Relaxed surfaces of Mg4Zn4Sn7As16 (P-4)

Miller indices refer to the conventional cell with roughly a = 8.3 Å, c = 11.7 Å. A slab's termination, or an adsorbate's site, needn't be the most stable one. Unless it was free, the lattice is the bulk crystal's, which may come from another functional.

A (101) slab (32 As, 8 Mg, 14 Sn and 8 Zn atoms), relaxed in RPBE with the first 31 atoms held:
62
Lattice="8.5415 0 0 0 14.6579 0 0 0 25.9556" pbc="T T F"
As 4.24 4.726 10.922
As 4.24 12.17 10.906
As 6.412 1.243 11.022
As 2.129 1.208 11.071
As 0.008 4.73 11.052
As 1.877 8.697 11.099
As 8.501 11.781 11.051
As 6.665 8.65 11.165
Zn 0 2.298 11.816
Mg 2.15 6.113 11.793
Sn 6.356 6.057 11.825
Sn 4.271 9.652 11.833
Mg 2.03 13.318 11.817
Sn 6.454 13.361 11.804
Zn 4.271 2.352 11.854
As 0.04 9.594 14.101
As 4.301 2.23 14.402
As 8.534 2.356 14.364
As 2.221 6.015 14.443
As 6.32 5.979 14.493
As 4.302 9.581 14.516
As 2.233 13.334 14.464
As 6.308 13.325 14.477
Sn 0 7.221 15.346
Zn 4.271 7.192 15.325
Mg 6.512 10.813 15.311
Sn 0 14.521 15.325
Sn 2.186 3.513 15.373
Mg 6.392 3.501 15.436
Sn 2.088 10.814 15.356
Zn 4.271 14.575 15.363
As 0.322 5.991 7.081
As 2.019 9.591 7.107
As 0.263 13.266 7.097
As 2.026 2.31 7.156
Zn 4.039 10.516 8.139
Zn 4.061 3.188 8.2
Mg 6.703 6.822 8.247
Mg 6.685 14.162 8.274
Sn 0.09 3.734 8.504
Sn 0.076 10.974 8.479
As 4.279 12.972 8.546
Sn 2.023 0.049 8.598
As 6.36 2.068 8.601
As 4.317 5.638 8.601
Sn 2.098 7.38 8.625
As 6.323 9.361 8.682
As 4.233 7.068 17.928
As 1.886 3.888 18.037
As 8.443 6.649 18.039
As 4.117 14.416 17.966
As 2.123 10.81 18.08
As 6.396 10.917 18.09
As 8.524 14.425 18.051
Sn 6.275 1.126 18.235
Mg 2.079 1.345 18.244
As 6.824 3.638 18.202
Sn 6.462 8.339 18.222
Zn 0.019 11.975 18.236
Zn 4.232 11.994 18.241
Mg 1.944 8.252 18.255
Sn 4.356 4.551 18.89

A (101) slab (32 As, 8 Mg, 14 Sn and 8 Zn atoms), relaxed in RPBE with the first 46 atoms held:
62
Lattice="8.5415 0 0 0 14.6579 0 0 0 25.9556" pbc="T T F"
Sn 4.356 4.551 5.816
Sn 6.275 1.126 6.471
Mg 2.079 1.345 6.462
As 6.824 3.638 6.504
Mg 1.944 8.252 6.451
Sn 6.462 8.339 6.484
Zn 0.019 11.975 6.469
Zn 4.232 11.994 6.465
As 2.123 10.81 6.626
As 6.396 10.917 6.616
As 1.886 3.888 6.668
As 8.443 6.649 6.667
As 4.117 14.416 6.739
As 8.524 14.425 6.655
As 4.233 7.068 6.778
Sn 2.186 3.513 9.332
Mg 6.392 3.501 9.27
Sn 2.088 10.814 9.349
Zn 4.271 14.575 9.342
Sn 0 7.221 9.36
Zn 4.271 7.192 9.381
Mg 6.512 10.813 9.394
Sn 0 14.521 9.381
As 6.32 5.979 10.212
As 4.302 9.581 10.189
As 2.233 13.334 10.241
As 6.308 13.325 10.228
As 4.301 2.23 10.304
As 8.534 2.356 10.341
As 2.221 6.015 10.263
As 0.04 9.594 10.604
Zn 0 2.298 12.89
Zn 4.271 2.352 12.851
Mg 2.15 6.113 12.912
Sn 6.356 6.057 12.881
Sn 4.271 9.652 12.872
Mg 2.03 13.318 12.888
Sn 6.454 13.361 12.902
As 6.665 8.65 13.541
As 2.129 1.208 13.634
As 1.877 8.697 13.607
As 6.412 1.243 13.684
As 0.008 4.73 13.653
As 8.501 11.781 13.654
As 4.24 4.726 13.784
As 4.24 12.17 13.8
As 0.1 12.982 15.948
Sn 2.244 0.065 16.02
As 6.474 9.156 16.005
Mg 6.562 0.26 16.122
As 4.459 5.487 16.124
Sn 2.375 7.3 16.1
Sn 0.471 10.285 16.067
As 4.489 13.06 16.158
Sn 0.11 3.745 16.41
Mg 6.889 6.604 16.456
Zn 4.307 10.621 16.604
Zn 4.298 3.129 17.07
As 2.06 2.19 17.633
As 6.615 2.432 17.607
As 0.575 6.059 17.685
As 2.462 9.456 17.733

A (101) slab with OH added as an adsorbate (32 As, 1 H, 8 Mg, 1 O, 14 Sn and 8 Zn atoms), relaxed in RPBE with the first 46 atoms held:
64
Lattice="8.5415 0 0 0 14.6579 0 0 0 25.9556" pbc="T T F"
Sn 4.356 4.551 5.816
Sn 6.275 1.126 6.471
Mg 2.079 1.345 6.462
As 6.824 3.638 6.504
Mg 1.944 8.252 6.451
Sn 6.462 8.339 6.484
Zn 0.019 11.975 6.469
Zn 4.232 11.994 6.465
As 2.123 10.81 6.626
As 6.396 10.917 6.616
As 1.886 3.888 6.668
As 8.443 6.649 6.667
As 4.117 14.416 6.739
As 8.524 14.425 6.655
As 4.233 7.068 6.778
Sn 2.186 3.513 9.332
Mg 6.392 3.501 9.27
Sn 2.088 10.814 9.349
Zn 4.271 14.575 9.342
Sn 0 7.221 9.36
Zn 4.271 7.192 9.381
Mg 6.512 10.813 9.394
Sn 0 14.521 9.381
As 6.32 5.979 10.212
As 4.302 9.581 10.189
As 2.233 13.334 10.241
As 6.308 13.325 10.228
As 4.301 2.23 10.304
As 8.534 2.356 10.341
As 2.221 6.015 10.263
As 0.04 9.594 10.604
Zn 0 2.298 12.89
Zn 4.271 2.352 12.851
Mg 2.15 6.113 12.912
Sn 6.356 6.057 12.881
Sn 4.271 9.652 12.872
Mg 2.03 13.318 12.888
Sn 6.454 13.361 12.902
As 6.665 8.65 13.541
As 2.129 1.208 13.634
As 1.877 8.697 13.607
As 6.412 1.243 13.684
As 0.008 4.73 13.653
As 8.501 11.781 13.654
As 4.24 4.726 13.784
As 4.24 12.17 13.8
As 6.586 9.07 16.017
As 0.282 12.68 15.952
Sn 2.281 14.591 15.985
As 6.497 1.771 16.143
Sn 0.685 10.004 16.075
Sn 0.185 3.516 16.193
As 4.526 5.333 16.154
Sn 2.369 7.028 16.211
As 4.465 12.831 16.173
Mg 6.955 6.505 16.391
Zn 4.205 2.874 16.614
Zn 4.264 10.432 16.777
Mg 6.74 13.948 17.244
As 2.08 2.056 17.602
As 0.508 5.717 17.715
As 2.506 9.132 17.902
O 6.621 13.442 19.017
H 6.605 13.939 19.842

A (101) slab with OH added as an adsorbate (32 As, 1 H, 8 Mg, 1 O, 14 Sn and 8 Zn atoms), relaxed in RPBE with the first 46 atoms held:
64
Lattice="8.5415 0 0 0 14.6579 0 0 0 25.9556" pbc="T T F"
Sn 4.356 4.551 5.816
Sn 6.275 1.126 6.471
Mg 2.079 1.345 6.462
As 6.824 3.638 6.504
Mg 1.944 8.252 6.451
Sn 6.462 8.339 6.484
Zn 0.019 11.975 6.469
Zn 4.232 11.994 6.465
As 2.123 10.81 6.626
As 6.396 10.917 6.616
As 1.886 3.888 6.668
As 8.443 6.649 6.667
As 4.117 14.416 6.739
As 8.524 14.425 6.655
As 4.233 7.068 6.778
Sn 2.186 3.513 9.332
Mg 6.392 3.501 9.27
Sn 2.088 10.814 9.349
Zn 4.271 14.575 9.342
Sn 0 7.221 9.36
Zn 4.271 7.192 9.381
Mg 6.512 10.813 9.394
Sn 0 14.521 9.381
As 6.32 5.979 10.212
As 4.302 9.581 10.189
As 2.233 13.334 10.241
As 6.308 13.325 10.228
As 4.301 2.23 10.304
As 8.534 2.356 10.341
As 2.221 6.015 10.263
As 0.04 9.594 10.604
Zn 0 2.298 12.89
Zn 4.271 2.352 12.851
Mg 2.15 6.113 12.912
Sn 6.356 6.057 12.881
Sn 4.271 9.652 12.872
Mg 2.03 13.318 12.888
Sn 6.454 13.361 12.902
As 6.665 8.65 13.541
As 2.129 1.208 13.634
As 1.877 8.697 13.607
As 6.412 1.243 13.684
As 0.008 4.73 13.653
As 8.501 11.781 13.654
As 4.24 4.726 13.784
As 4.24 12.17 13.8
As 2.109 1.82 16.012
As 6.382 9.174 16.036
As 6.431 1.866 16.133
Sn 8.539 3.664 16.106
Sn 2.108 7.293 16.078
Zn 4.251 3.067 16.235
As 4.325 5.539 16.164
Sn 0.088 10.831 16.207
As 4.372 12.66 16.225
Mg 6.769 6.637 16.517
Zn 4.094 10.212 16.631
Mg 6.708 13.975 16.698
Sn 2.16 14.012 17.206
As 0.421 5.776 17.672
As 2.002 9.451 17.668
As 8.525 12.762 18.116
O 3.24 14.501 18.872
H 2.828 14.12 19.666

A (101) slab (32 As, 8 Mg, 14 Sn and 8 Zn atoms), relaxed in RPBE with the first 46 atoms held:
62
Lattice="8.5415 0 0 0 14.6579 0 0 0 25.9556" pbc="T T F"
Sn 4.356 4.551 5.816
Sn 6.275 1.126 6.471
Mg 2.079 1.345 6.462
As 6.824 3.638 6.504
Mg 1.944 8.252 6.451
Sn 6.462 8.339 6.484
Zn 0.019 11.975 6.469
Zn 4.232 11.994 6.465
As 2.123 10.81 6.626
As 6.396 10.917 6.616
As 1.886 3.888 6.668
As 8.443 6.649 6.667
As 4.117 14.416 6.739
As 8.524 14.425 6.655
As 4.233 7.068 6.778
Sn 2.186 3.513 9.332
Mg 6.392 3.501 9.27
Sn 2.088 10.814 9.349
Zn 4.271 14.575 9.342
Sn 0 7.221 9.36
Zn 4.271 7.192 9.381
Mg 6.512 10.813 9.394
Sn 0 14.521 9.381
As 6.32 5.979 10.212
As 4.302 9.581 10.189
As 2.233 13.334 10.241
As 6.308 13.325 10.228
As 4.301 2.23 10.304
As 8.534 2.356 10.341
As 2.221 6.015 10.263
As 0.04 9.594 10.604
Zn 0 2.298 12.89
Zn 4.271 2.352 12.851
Mg 2.15 6.113 12.912
Sn 6.356 6.057 12.881
Sn 4.271 9.652 12.872
Mg 2.03 13.318 12.888
Sn 6.454 13.361 12.902
As 6.665 8.65 13.541
As 2.129 1.208 13.634
As 1.877 8.697 13.607
As 6.412 1.243 13.684
As 0.008 4.73 13.653
As 8.501 11.781 13.654
As 4.24 4.726 13.784
As 4.24 12.17 13.8
Sn 2.255 0.03 15.984
As 6.512 9.067 16.015
Sn 0.628 9.991 16.025
As 0.345 12.714 15.996
As 6.433 1.949 16.164
Sn 0.186 3.601 16.197
As 4.481 5.375 16.156
Sn 2.342 7.084 16.209
As 4.346 12.8 16.215
Mg 6.654 14.033 16.25
Mg 6.901 6.519 16.414
Zn 4.095 2.966 16.654
Zn 4.288 10.314 16.702
As 2.011 2.101 17.657
As 0.477 5.785 17.732
As 2.472 9.183 17.903

A (101) slab with H added as an adsorbate (32 As, 1 H, 8 Mg, 14 Sn and 8 Zn atoms), relaxed in RPBE with the first 47 atoms held:
63
Lattice="8.5415 0 0 0 14.6579 0 0 0 25.9556" pbc="T T F"
As 0.322 5.991 5.831
As 0.263 13.266 5.847
As 2.026 2.31 5.906
As 2.019 9.591 5.857
Zn 4.061 3.188 6.95
Zn 4.039 10.516 6.889
Mg 6.703 6.822 6.997
Mg 6.685 14.162 7.024
Sn 0.076 10.974 7.229
Sn 2.023 0.049 7.348
Sn 0.09 3.734 7.254
As 4.279 12.972 7.296
As 6.36 2.068 7.351
As 4.317 5.638 7.351
Sn 2.098 7.38 7.375
As 6.323 9.361 7.432
As 4.24 4.726 9.672
As 4.24 12.17 9.656
As 2.129 1.208 9.821
As 6.412 1.243 9.772
As 0.008 4.73 9.802
As 1.877 8.697 9.849
As 8.501 11.781 9.801
As 6.665 8.65 9.915
Mg 2.15 6.113 10.543
Zn 0 2.298 10.566
Zn 4.271 2.352 10.604
Sn 6.356 6.057 10.575
Sn 4.271 9.652 10.583
Mg 2.03 13.318 10.567
Sn 6.454 13.361 10.554
As 0.04 9.594 12.851
As 8.534 2.356 13.114
As 4.301 2.23 13.152
As 2.221 6.015 13.193
As 6.32 5.979 13.243
As 2.233 13.334 13.214
As 6.308 13.325 13.227
As 4.302 9.581 13.266
Sn 2.186 3.513 14.123
Sn 0 7.221 14.096
Zn 4.271 7.192 14.075
Sn 2.088 10.814 14.106
Mg 6.512 10.813 14.061
Sn 0 14.521 14.075
Zn 4.271 14.575 14.113
Mg 6.392 3.501 14.186
As 4.253 14.41 16.634
As 4.298 7.133 16.7
As 1.953 3.825 16.849
As 8.481 6.61 16.796
As 2.157 10.777 16.83
As 0.05 14.437 16.777
As 6.423 10.932 16.864
Mg 2.209 1.233 17.04
As 6.824 3.549 16.986
Sn 4.462 4.516 16.996
Mg 1.945 8.233 16.984
Sn 6.581 8.366 16.979
Zn 0.074 11.993 17.003
Zn 4.229 12.02 17.014
Sn 6.353 0.977 17.56
H 6.424 0.814 19.308

A (101) slab with H added as an adsorbate (32 As, 1 H, 8 Mg, 14 Sn and 8 Zn atoms), relaxed in RPBE with the first 46 atoms held:
63
Lattice="8.5415 0 0 0 14.6579 0 0 0 25.9556" pbc="T T F"
Sn 4.356 4.551 5.816
Sn 6.275 1.126 6.471
Mg 2.079 1.345 6.462
As 6.824 3.638 6.504
Mg 1.944 8.252 6.451
Sn 6.462 8.339 6.484
Zn 0.019 11.975 6.469
Zn 4.232 11.994 6.465
As 2.123 10.81 6.626
As 6.396 10.917 6.616
As 1.886 3.888 6.668
As 8.443 6.649 6.667
As 4.117 14.416 6.739
As 8.524 14.425 6.655
As 4.233 7.068 6.778
Sn 2.186 3.513 9.332
Mg 6.392 3.501 9.27
Sn 2.088 10.814 9.349
Zn 4.271 14.575 9.342
Sn 0 7.221 9.36
Zn 4.271 7.192 9.381
Mg 6.512 10.813 9.394
Sn 0 14.521 9.381
As 6.32 5.979 10.212
As 4.302 9.581 10.189
As 2.233 13.334 10.241
As 6.308 13.325 10.228
As 4.301 2.23 10.304
As 8.534 2.356 10.341
As 2.221 6.015 10.263
As 0.04 9.594 10.604
Zn 0 2.298 12.89
Zn 4.271 2.352 12.851
Mg 2.15 6.113 12.912
Sn 6.356 6.057 12.881
Sn 4.271 9.652 12.872
Mg 2.03 13.318 12.888
Sn 6.454 13.361 12.902
As 6.665 8.65 13.541
As 2.129 1.208 13.634
As 1.877 8.697 13.607
As 6.412 1.243 13.684
As 0.008 4.73 13.653
As 8.501 11.781 13.654
As 4.24 4.726 13.784
As 4.24 12.17 13.8
As 0.11 13.037 15.943
Sn 2.244 0.136 16.014
Mg 6.551 0.135 16.05
As 6.409 9.2 16.001
As 4.397 5.597 16.111
Sn 2.303 7.374 16.086
Sn 0.376 10.356 16.085
As 4.441 13.072 16.173
Sn 0.172 3.862 16.341
Mg 6.832 6.68 16.5
Zn 4.236 10.639 16.59
Zn 4.069 3.319 17.067
As 6.465 2.499 17.242
As 1.949 2.233 17.691
As 0.525 6.117 17.707
As 2.38 9.508 17.731
H 6.767 2.623 18.74

A (101) slab (32 As, 8 Mg, 14 Sn and 8 Zn atoms), relaxed in RPBE with the first 47 atoms held:
62
Lattice="8.5415 0 0 0 14.6579 0 0 0 25.9556" pbc="T T F"
As 0.322 5.991 5.831
As 0.263 13.266 5.847
As 2.026 2.31 5.906
As 2.019 9.591 5.857
Zn 4.061 3.188 6.95
Zn 4.039 10.516 6.889
Mg 6.703 6.822 6.997
Mg 6.685 14.162 7.024
Sn 0.076 10.974 7.229
Sn 2.023 0.049 7.348
Sn 0.09 3.734 7.254
As 4.279 12.972 7.296
As 6.36 2.068 7.351
As 4.317 5.638 7.351
Sn 2.098 7.38 7.375
As 6.323 9.361 7.432
As 4.24 4.726 9.672
As 4.24 12.17 9.656
As 2.129 1.208 9.821
As 6.412 1.243 9.772
As 0.008 4.73 9.802
As 1.877 8.697 9.849
As 8.501 11.781 9.801
As 6.665 8.65 9.915
Mg 2.15 6.113 10.543
Zn 0 2.298 10.566
Zn 4.271 2.352 10.604
Sn 6.356 6.057 10.575
Sn 4.271 9.652 10.583
Mg 2.03 13.318 10.567
Sn 6.454 13.361 10.554
As 0.04 9.594 12.851
As 8.534 2.356 13.114
As 4.301 2.23 13.152
As 2.221 6.015 13.193
As 6.32 5.979 13.243
As 2.233 13.334 13.214
As 6.308 13.325 13.227
As 4.302 9.581 13.266
Sn 2.186 3.513 14.123
Sn 0 7.221 14.096
Zn 4.271 7.192 14.075
Sn 2.088 10.814 14.106
Mg 6.512 10.813 14.061
Sn 0 14.521 14.075
Zn 4.271 14.575 14.113
Mg 6.392 3.501 14.186
As 4.351 14.452 16.627
As 4.282 7.131 16.686
As 1.959 3.78 16.826
As 8.46 6.617 16.769
As 2.152 10.789 16.814
As 8.535 14.482 16.769
Sn 4.471 4.5 16.947
As 6.422 10.953 16.853
Mg 2.222 1.159 16.992
As 6.799 3.514 16.995
Mg 1.935 8.243 16.967
Sn 6.555 8.384 16.957
Zn 0.079 12.045 16.961
Zn 4.216 12.069 16.959
Sn 6.359 0.96 17.917
